Relaxed structures: amorphous Al50Si50 oxynitride with 10% N

A learned potential made each cell by melting and quenching, and DFT then relaxed it at 0 K.

A cell of the glass, with its volume free (Al18N6O54Si18), relaxed in r2SCAN+rVV10:
96
Lattice="10.7654 0 0 0 10.7654 0 0 0 10.7654" pbc="T T T"
N 4.427 3.515 0.07
O 8.403 7.034 0.171
O 5.203 9.719 0.156
Si 0.206 8.873 0.422
Si 0.818 4.061 0.457
Al 6.779 0.033 0.561
O 2.178 4.986 0.668
Si 5.458 2.389 0.815
O 7.502 4.733 0.81
Al 5.167 8.011 0.835
Si 8.138 8.514 0.753
Si 3.476 4.222 1.3
O 1.341 8.475 1.446
O 9.599 9.027 1.439
O 4.562 1.2 1.49
O 2.069 0.57 1.571
O 6.761 8.253 1.81
O 0.1 3.855 1.894
O 6.104 3.05 2.149
O 4.008 7.778 2.124
O 4.399 5.158 2.191
O 10.217 1.167 2.301
Si 3.167 1.475 2.297
O 2.889 3.064 2.296
Si 7.348 4.052 2.295
N 7.486 10.62 2.298
Si 10.122 2.716 2.747
O 8.564 3.089 2.69
Al 2.41 8.277 2.744
Al 9.208 10.661 2.852
Si 6.625 9.439 3.101
Al 4.172 6.384 3.294
O 5.089 9.867 3.329
O 7.226 5.135 3.46
O 2.43 6.741 3.792
O 3.426 1.085 3.86
O 2.619 9.376 4.055
Si 3.86 10.363 4.243
O 10.644 2.866 4.286
O 7.055 8.656 4.401
O 9.381 10.233 4.553
N 5.163 6.428 4.805
Al 6.79 5.539 5.052
Si 1.93 6.548 5.361
O 0.36 6.905 5.477
Si 10.05 2.914 5.772
O 8.104 6.69 5.786
O 4.391 10.326 5.831
O 2.203 5.06 5.932
O 9.274 4.356 5.985
O 9.159 1.582 6.058
Al 9.753 6.088 6.103
Si 4.639 7.221 6.137
Al 7.237 8.225 6.059
Si 9.076 10.719 6.06
O 6.395 1.612 6.289
N 3.02 7.458 6.433
O 6.703 4.431 6.459
O 7.546 9.988 6.549
Al 5.939 0.044 6.773
O 2.677 1.491 6.833
O 0.474 3.039 6.848
Si 6.54 2.912 7.232
N 5.833 7.682 7.202
Al 3.245 10.716 7.234
O 9.98 10.122 7.253
Al 2.579 5.231 7.616
Si 1.628 2.335 7.698
Al 8.249 4.706 7.731
O 1.882 9.637 7.74
O 9.626 5.939 7.884
O 5.219 2.867 8.117
O 7.922 3.037 8.08
Al 2.436 7.994 8.128
O 4.849 10.478 8.197
O 4.216 5.443 8.337
O 2.476 3.603 8.38
O 1.569 6.465 8.426
Al 0.404 10.4 8.458
O 0.9 1.286 8.695
Al 5.607 6.55 8.688
O 7.205 5.567 8.95
Al 4.18 3.753 9.096
Al 10.733 6.283 9.241
O 3.604 8.458 9.367
Si 4.182 9.967 9.665
O 3.074 0.334 9.803
O 10.741 7.884 9.944
O 10.644 4.887 10.214
O 0.44 10.272 10.317
O 7.762 9.629 10.442
N 5.724 6.771 10.482
Si 7.194 5.961 10.593
Al 1.607 0.938 10.667
O 6.505 1.584 10.656
O 1.271 2.625 10.721

A cell of the glass, with its volume free (Al18N6O54Si18), relaxed in r2SCAN+rVV10:
96
Lattice="10.4422 0 0 0 10.4422 0 0 0 10.4422" pbc="T T T"
Al 4.191 8.654 0.348
O 0.625 3.481 0.642
O 1.782 0.571 0.771
O 3.299 3.753 0.829
N 7.509 9.288 1.096
Si 8.329 6.085 1.216
O 9.834 6.725 1.193
O 7.701 1.635 1.285
Al 7.311 3.328 1.619
O 5.215 7.855 1.625
O 2.931 8.734 1.668
O 5.782 4.125 1.782
O 8.674 4.534 1.769
Si 4.369 3.413 1.926
Si 1.946 10.05 2.023
O 4.659 1.767 2.101
Si 6.732 8.261 2.145
Al 10.321 3.864 2.176
Al 7.434 0.224 2.285
O 7.502 6.856 2.39
O 3.22 5.851 2.589
Al 3.798 7.428 2.669
O 0.649 9.377 2.736
O 10.039 2.419 3.105
O 0.944 4.775 3.123
O 2.65 0.443 3.238
Si 3.77 1.56 3.462
O 7.462 2.932 3.522
N 6.514 9.342 3.508
N 3.502 3.399 3.576
Si 2.463 4.83 3.566
O 8.422 0.528 3.845
Si 8.858 2.097 4.109
O 4.41 7.632 4.231
Si 0.362 8.882 4.25
O 9.283 8.249 4.314
O 7.873 5.321 4.628
O 1.45 7.762 4.713
O 4.566 1.419 4.83
Si 5.65 8.443 4.783
Al 7.987 9.453 4.788
Si 7.362 3.88 4.94
O 2.432 5.355 5.138
Al 8.572 6.77 5.218
O 6.998 7.68 5.263
O 0.278 10.111 5.285
Al 4.404 3.069 5.372
N 8.646 2.879 5.618
O 5.929 3.807 5.633
O 10.224 5.963 5.592
Si 1.346 6.44 5.668
O 5.171 9.312 6.016
O 2.696 10.051 6.113
O 1.268 1.859 6.275
Si 1.268 0.263 6.457
O 8.016 9.722 6.481
O 3.552 3.295 6.887
O 8.777 7.211 7.004
Si 3.911 9.466 7.007
Si 9.213 3.213 7.195
O 0.229 4.035 7.321
O 1.414 6.539 7.313
Al 1.799 3.069 7.381
Al 10.028 5.88 7.488
Si 7.943 8.524 7.567
O 3.417 8.111 7.714
O 8.341 4.575 7.78
O 4.401 0.258 7.947
O 0.844 10.305 7.943
O 8.948 2.057 8.215
Al 4.462 3.825 8.374
N 6.551 8.227 8.512
O 5.858 4.991 8.553
O 3.151 4.932 8.75
Al 2.809 6.721 8.658
O 8.812 9.196 8.858
O 1.822 2.723 9.112
Si 5.166 0.825 9.237
Si 7.41 4.7 9.175
O 9.907 6.193 9.166
O 6.84 0.627 9.319
O 4.939 2.415 9.267
Al 5.894 6.751 9.302
Al 10.374 9.837 9.303
Al 8.249 1.693 9.814
O 4.232 7.163 9.847
Al 7.266 9.368 9.776
O 7.594 3.367 10.08
O 0.706 8.493 10.099
O 9.868 0.887 10.202
Al 2.089 4.315 10.17
O 1.737 6.151 10.235
N 7.37 6.006 10.256
Si 0.297 6.95 10.295
Al 0.919 1.856 10.389
O 4.718 10.224 10.411

A cell of the glass, with its volume free (Al18N6O54Si18), relaxed in r2SCAN+rVV10:
96
Lattice="10.414 0 0 0 10.414 0 0 0 10.414" pbc="T T T"
Si 0.82 4.742 0.048
O 4.78 10.086 0.026
N 6.076 7.518 0.122
O 1.282 10.168 0.212
Al 7.709 1.265 0.501
O 9.704 4.53 0.625
Si 5.774 9.118 0.858
O 8.629 7.497 1.048
N 7.206 10.005 1.026
Al 3.67 4.513 1.071
O 3.956 6.337 1.051
O 0.941 2 1.325
N 1.914 4.571 1.284
O 1.339 7.968 1.306
O 8.478 2.143 1.872
Al 8.449 9.128 1.95
Al 8.948 3.822 1.962
O 9.812 10.181 1.994
Al 1.156 9.735 2.054
O 2.909 10.145 2.143
O 3.676 3.084 2.276
Al 10.059 1.455 2.445
Al 1.794 3.187 2.416
N 5.101 8.671 2.394
Al 8.934 6.606 2.585
Al 4.365 7.032 2.654
O 7.962 5.095 2.797
Si 1.346 7.24 2.813
O 0.146 6.174 2.895
O 5.093 0.917 2.958
O 6.151 3.305 3.036
Si 4.252 9.937 3.094
O 10.222 3.286 3.173
Si 4.796 2.445 3.322
O 5.46 5.86 3.314
O 2.79 6.878 3.373
O 8.597 8.112 3.47
O 0.804 8.639 3.562
O 0.888 1.003 3.656
Si 6.532 4.755 3.651
O 1.9 3.847 4.377
Si 0.289 3.7 4.7
O 4.028 9.658 4.706
O 4.245 2.604 4.804
Al 9.794 8.602 4.791
O 8.933 0.278 4.872
O 9.685 4.884 5.06
Al 0.237 0.804 5.244
O 6.781 4.587 5.239
Al 3.229 3.707 5.675
O 6.255 0.089 5.835
O 0.16 2.492 5.808
N 0.095 7.311 5.923
O 0.607 9.724 6.034
O 8.234 8.721 6.131
Si 4.728 9.98 6.139
Si 7.844 10.305 6.057
O 4.343 4.876 6.317
Si 10.185 5.764 6.354
Si 5.903 5.132 6.527
O 6.395 6.617 6.816
O 3.742 0.599 6.898
O 0.913 4.804 6.949
Si 0.942 8.372 6.949
O 2.506 7.888 6.957
O 2.542 2.827 7.13
O 8.859 5.845 7.343
Al 7.866 7.415 7.262
O 4.844 8.81 7.279
O 8.238 0.74 7.389
Al 0.783 3.184 7.647
O 6.523 4.221 7.882
Si 3.457 1.744 7.978
O 0.419 1.392 8.111
O 9.138 3.198 8.055
Si 3.679 7.981 8.065
Si 9.217 1.571 8.346
O 4.835 2.421 8.379
Al 8.221 4.627 8.466
O 0.441 8.532 8.454
O 4.278 6.608 8.677
O 8.098 8.061 8.836
Si 5.766 3.412 9.222
O 2.744 1.244 9.358
O 1.016 3.418 9.426
O 2.919 8.583 9.421
O 0.93 6.163 9.693
O 7.73 5.606 9.787
O 9.22 1.214 9.917
Al 1.23 7.896 9.896
Al 0.931 1.475 9.994
O 6.903 2.54 9.96
Si 4.951 6.284 10.134
Si 7.683 7.186 10.103
N 5.008 4.547 10.2
Al 3.065 10.141 10.403

A cell of the glass, with its volume free (Al18N6O54Si18), relaxed in r2SCAN+rVV10:
96
Lattice="10.6383 0 0 0 10.6383 0 0 0 10.6383" pbc="T T T"
N 4.597 10.357 0.057
Si 1.213 2.583 0.211
O 2.293 1.326 0.338
O 1.811 9.138 0.359
Al 8.63 9.232 0.611
Al 2.383 7.567 0.945
O 7.482 10.567 0.887
Al 4.089 1.455 1.095
O 5.9 2.037 1.234
O 4.162 5.321 1.327
O 0.321 3.153 1.436
N 8.592 5.124 1.48
O 6.354 6.922 1.504
O 0.977 6.913 1.636
O 8.582 2.392 1.702
Al 2.945 4.184 1.758
Al 4.637 9.489 1.766
O 3.901 7.838 1.927
Al 7.352 1.28 1.952
Si 9.452 3.701 1.981
N 9.071 8.101 1.973
Si 4.937 6.487 2.107
Al 7.927 6.692 2.234
O 3.489 2.617 2.307
O 3.832 0.243 2.418
Si 10.556 7.597 2.655
O 5.926 9.364 2.911
O 1.976 4.673 3.086
O 0.827 8.651 3.546
O 9.537 3.965 3.588
O 5.161 6.022 3.637
O 6.972 1.037 3.675
Al 3.307 1.279 3.769
O 10.129 6.486 3.784
O 7.653 6.01 4.065
O 1.904 0.335 4.218
Si 6.105 10.318 4.164
Si 9.177 5.343 4.344
O 6.561 3.74 4.356
Si 2.337 4.266 4.566
Si 6.179 5.277 4.658
Si 0.962 9.785 4.668
O 4.776 0.42 4.85
O 2.975 2.728 4.843
Al 7.284 2.312 4.982
O 10.093 10.238 5.088
O 3.221 5.336 5.306
O 6.869 9.587 5.339
O 8.928 1.976 5.377
O 1.045 3.945 5.57
O 9.312 5.086 5.922
Si 9.826 0.868 6.106
O 5.695 5.462 6.179
O 1.62 9.271 6.224
O 0.844 6.47 6.365
O 6.399 1.867 6.502
Al 2.212 2.45 6.508
Si 0.201 5.038 6.488
Al 5.007 0.698 6.67
N 0.711 1.28 6.748
Al 4.031 5.278 6.819
Al 7.469 9.477 6.92
N 3.298 0.985 7.103
Si 1.875 0.103 7.24
O 8.681 0.147 7.198
Al 1.612 7.683 7.278
O 3.012 3.741 7.518
O 3.309 7.022 7.501
O 7.713 7.9 7.526
Al 7.545 1.453 7.824
O 0.242 4.334 7.921
O 6.169 10.379 7.883
O 8.774 2.637 7.997
O 4.461 5.225 8.733
Si 9.972 3.305 8.765
O 0.666 7.751 8.761
N 1.76 10.091 8.759
Si 4.093 6.806 8.948
O 5.493 7.569 8.976
Si 7.121 7.565 8.967
Al 3.456 3.849 9.22
O 6.804 1.498 9.481
O 0.375 2.291 9.517
Si 0.71 9.091 9.646
O 7.842 6.331 9.67
O 9.392 4.214 9.936
O 7.369 8.875 9.928
Al 6.302 10.363 9.93
O 4.501 2.669 10.005
O 3.099 7.01 10.131
O 6.782 4.08 10.245
O 9.973 9.632 10.229
Al 2.818 10.416 10.17
Si 6.086 2.675 10.372
Si 8.123 4.989 10.512
O 2.29 3.867 10.637

A cell of the glass, with its volume free (Al18N6O54Si18), relaxed in r2SCAN+rVV10:
96
Lattice="10.4907 0 0 0 10.4907 0 0 0 10.4907" pbc="T T T"
O 8.922 1.47 0.3
N 1.375 5.747 0.518
Si 10.162 6.157 0.45
O 5.187 3.628 0.866
Si 6.64 9.634 1.105
O 9.557 4.789 1.157
N 8.366 9.728 1.331
N 10.132 7.472 1.491
O 7.15 5.753 1.575
O 6.025 8.215 1.583
O 3.187 2.02 1.674
Al 1.373 4.425 1.865
Al 8.213 1.298 1.982
O 6.382 0.52 2.063
O 0.753 2.809 2.088
Si 4.267 3.187 2.082
Si 8.238 4.658 2.079
Al 1.332 7.046 2.167
O 7.882 3.086 2.289
O 2.429 8.34 2.292
O 3.233 4.444 2.431
Si 9.178 8.558 2.38
Si 6.707 7.042 2.484
Si 1.932 1.941 2.745
O 1.631 0.37 2.921
O 4.113 10.213 3.058
O 7.989 7.736 3.161
N 1.154 5.574 3.312
Si 2.613 9.599 3.252
Si 5.331 0.721 3.392
N 5.061 2.401 3.398
O 10.025 9.287 3.519
O 8.662 4.999 3.62
O 5.703 6.502 3.582
O 8.843 1.321 3.671
O 2.295 2.818 4.14
Al 8.523 3.081 4.208
Al 2.658 4.779 4.245
Al 10.221 5.317 4.437
Al 9.886 0.163 4.576
O 4.528 4.513 4.75
O 6.066 0.35 4.75
O 2.327 9.089 4.792
Si 5.442 3.088 4.92
O 10.107 3.541 4.945
Si 4.98 6.1 4.929
O 3.384 6.574 4.852
O 7.021 3.375 5.055
O 0.741 1.079 5.267
O 4.809 8.551 5.357
Al 1.174 2.771 5.572
Si 3.296 8.094 5.628
O 0.089 6.358 5.822
O 1.858 4.489 5.941
Al 5.719 9.819 6.124
O 4.863 2.417 6.246
O 5.774 6.21 6.275
O 9.47 10.365 6.264
Si 0.83 5.408 6.879
O 7.168 9.265 6.881
Al 0.454 0.659 7.017
O 3.061 7.783 7.159
O 1.439 2.229 7.296
Al 8.26 0.125 7.474
O 7.178 1.456 7.508
O 10.119 4.483 7.505
Al 5.911 2.587 7.658
O 7.818 5.826 7.708
Si 6.2 5.86 7.807
O 4.963 9.847 7.845
O 1.336 9.91 7.838
O 1.567 5.869 8.236
N 5.679 4.373 8.331
O 9.681 1.163 8.434
Si 8.953 5.014 8.482
Al 6.575 9.015 8.545
O 5.785 7.363 8.566
Al 3.948 7.862 8.65
Al 1.928 2.549 8.947
O 8.236 9.574 9.031
O 4.946 1.976 9.09
O 8.5 3.634 9.248
Al 4.395 0.295 9.276
Si 1.809 10.028 9.353
O 2.634 1.004 9.492
Si 9.521 2.394 9.538
O 2.939 3.952 9.501
O 9.506 6.184 9.487
Si 2.365 5.55 9.605
O 3.233 9.209 9.632
Al 4.76 3.662 9.69
O 3.644 6.472 9.67
O 0.498 2.948 9.83
O 5.893 9.917 10.165
Al 9.335 10.199 10.243
O 0.559 9.9 10.354

A cell of the glass, with its volume free (Al18N6O54Si18), relaxed in r2SCAN+rVV10:
96
Lattice="10.4951 0 0 0 10.4951 0 0 0 10.4951" pbc="T T T"
O 8.374 10.206 0.136
O 6.331 5.495 0.236
Al 7.894 6.55 0.358
O 1.23 1.024 0.539
O 8.889 5.107 0.64
Al 6.242 3.584 0.721
Al 7.902 1.252 0.833
Si 0.393 2.326 0.824
Al 2.913 0.732 0.937
O 6.221 1.748 1.127
O 9.447 1.972 1.521
N 3.518 5.24 1.512
O 1.142 7.347 1.503
Al 1.45 5.469 1.587
N 7.661 7.769 1.626
O 4.616 10.282 1.577
O 1.249 3.445 1.655
O 4.076 7.739 1.728
Al 8.576 9.323 1.738
N 3.641 2.045 2.007
O 10.236 9.399 2.199
O 2.382 9.629 2.203
Si 5.128 1.225 2.275
Si 3.809 3.678 2.314
O 5.487 3.804 2.462
O 8.006 0.314 2.586
Si 1.071 8.635 2.553
Si 3.982 9.129 2.563
Si 4.266 6.43 2.682
O 0.429 5.159 3.097
O 5.829 6.407 3.154
Si 7.227 7.271 3.157
Al 8.886 1.743 3.366
O 7.91 3.332 3.416
Al 1.234 3.536 3.562
O 2.977 3.897 3.708
Al 9.268 4.533 3.665
N 5.861 1.242 3.755
O 8.309 6.132 3.814
O 10.257 2.707 3.85
Al 6.229 3.01 3.982
O 3.326 6.372 3.959
N 4.662 9.089 4.016
O 1.225 8.185 4.084
O 7.482 8.58 4.088
Al 6.905 10.291 4.27
O 8.357 1.01 4.993
Al 2.702 5.222 5.111
O 5.303 3.525 5.326
O 1.437 3.912 5.388
O 9.557 4.774 5.459
Al 8.73 6.398 5.55
Si 4.599 9.26 5.641
Si 0.977 7.853 5.665
O 9.935 7.514 5.918
O 6.239 9.807 5.974
O 3.781 0.105 6.099
O 1.987 6.635 6.163
Si 0.122 3.869 6.339
Si 8.486 1.822 6.425
O 7.664 3.227 6.411
O 3.714 4.995 6.572
O 7.43 5.972 6.574
O 4.329 8.023 6.639
O 1.346 9.125 6.56
O 10.014 2.37 6.676
Si 4.723 3.694 6.796
Si 7.347 4.564 7.313
Al 3.505 6.667 7.327
O 7.738 0.89 7.52
Si 6.661 10.124 7.55
Si 3.827 0.644 7.631
N 4.046 2.385 7.68
O 0.515 4.654 7.664
O 5.843 4.322 7.825
Si 1.215 9.547 8.127
O 5.24 10.487 8.22
O 2.384 0.167 8.251
O 7.431 8.94 8.282
O 10.21 10.018 8.473
O 8.417 4.603 8.562
O 3.759 6.255 8.986
O 1.498 8.271 9.116
Al 1.104 4.332 9.2
Al 8.861 9.228 9.214
Si 3.783 2.633 9.37
O 2.416 3.401 9.6
O 10.303 3.199 9.944
O 3.807 1.17 9.982
Si 8.825 3.991 9.986
O 9.29 7.603 9.952
O 4.824 3.651 10.149
Al 0.562 7.343 10.224
Al 4.533 5.478 10.285
O 0.978 5.632 10.333
O 7.716 2.882 10.355
